Relaxed structures: Fm-3m SrF2(110) on Pm-3m SrTiO3(110)

1 cell of SrF2(110) on 1 of SrTiO3(110), with [1-10] along [001]; the film is strained by −4.4% and −4.4% in the plane and +4.0% along its normal. The learned potential PET-MAD placed the film on the substrate, for up to three pairs of terminations. DFT then relaxed up to 6 Å on each side of the interface, with the rest of the substrate held and the rest of the film rigid, and the same atoms of each slab alone.

The interface (18 F, 21 O, 16 Sr and 7 Ti atoms), relaxed in r2SCAN+rVV10:
62
Lattice="3.902 0 0 0 5.5182 0 0 0 51.2" pbc="T T F"
O 1.954 4.438 6.734
O 0.002 2.602 7.639
Sr 0.001 0.075 7.816
Ti 1.952 3.034 7.762
O 1.952 1.203 9.052
O 1.95 3.964 9.312
Ti 1.953 0.065 10.54
O 0 5.502 10.547
Sr 0.001 2.793 10.586
O 1.951 1.38 11.932
O 1.951 4.139 11.932
Sr 0 0 13.312
O 0 2.759 13.312
Ti 1.951 2.759 13.312
O 1.951 1.38 14.691
O 1.951 4.139 14.691
O 0 0 16.071
Ti 1.951 0 16.071
Sr 0 2.759 16.071
O 1.951 1.38 17.451
O 1.951 4.139 17.451
Sr 0 0 18.83
O 0 2.759 18.83
Ti 1.951 2.759 18.83
O 1.955 4.193 20.108
O 1.954 1.435 20.334
Sr 3.897 2.791 21.426
O 0.009 5.497 21.56
Ti 1.924 0.019 21.66
O 1.95 3.777 22.631
O 1.958 0.894 23.337
Ti 1.942 2.778 24.087
O 0.005 2.508 24.216
Sr 0.003 5.46 24.901
O 1.957 4.034 25.39
F 0.011 1.465 27.172
Sr 1.962 2.983 27.565
F 0.01 4.351 27.579
Sr 0.011 0.199 29.56
F 1.963 1.616 29.592
F 1.963 4.296 29.65
F 0.012 1.532 31.705
Sr 1.963 2.961 31.73
F 0.012 4.394 31.714
Sr 0.013 0.199 33.834
F 1.964 1.624 33.833
F 1.964 4.291 33.834
F 0.013 1.532 35.956
Sr 1.964 2.958 35.956
F 0.013 4.383 35.956
Sr 0.013 0.199 38.078
F 1.964 1.624 38.078
F 1.964 4.291 38.078
F 0.013 1.526 40.209
Sr 1.964 2.957 40.181
F 0.013 4.387 40.208
F 1.964 1.627 42.302
F 1.965 4.287 42.302
Sr 0.012 0.198 42.375
Sr 1.965 2.956 44.315
F 0.015 1.583 44.449
F 0.015 4.326 44.442

The strained slab of Fm-3m SrF2(110) alone (18 F and 9 Sr atoms), relaxed in r2SCAN+rVV10:
27
Lattice="3.902 0 0 0 5.5182 0 0 0 30.24" pbc="T T F"
F 0.019 1.572 6.625
F 0.019 4.314 6.638
Sr 1.97 2.945 6.762
Sr 0.017 0.187 8.701
F 1.969 1.615 8.773
F 1.968 4.275 8.775
F 0.017 1.514 10.87
Sr 1.968 2.946 10.896
F 0.018 4.377 10.872
Sr 0.017 0.186 13
F 1.968 1.612 13
F 1.968 4.279 13
F 0.018 1.52 15.123
Sr 1.968 2.946 15.122
F 0.018 4.371 15.122
Sr 0.017 0.186 17.244
F 1.968 1.612 17.244
F 1.968 4.279 17.245
Sr 1.968 2.945 19.348
F 0.018 1.513 19.375
F 0.018 4.375 19.374
Sr 0.017 0.186 21.542
F 1.969 1.615 21.468
F 1.969 4.275 21.469
Sr 1.97 2.943 23.481
F 0.019 1.571 23.616
F 0.019 4.314 23.609
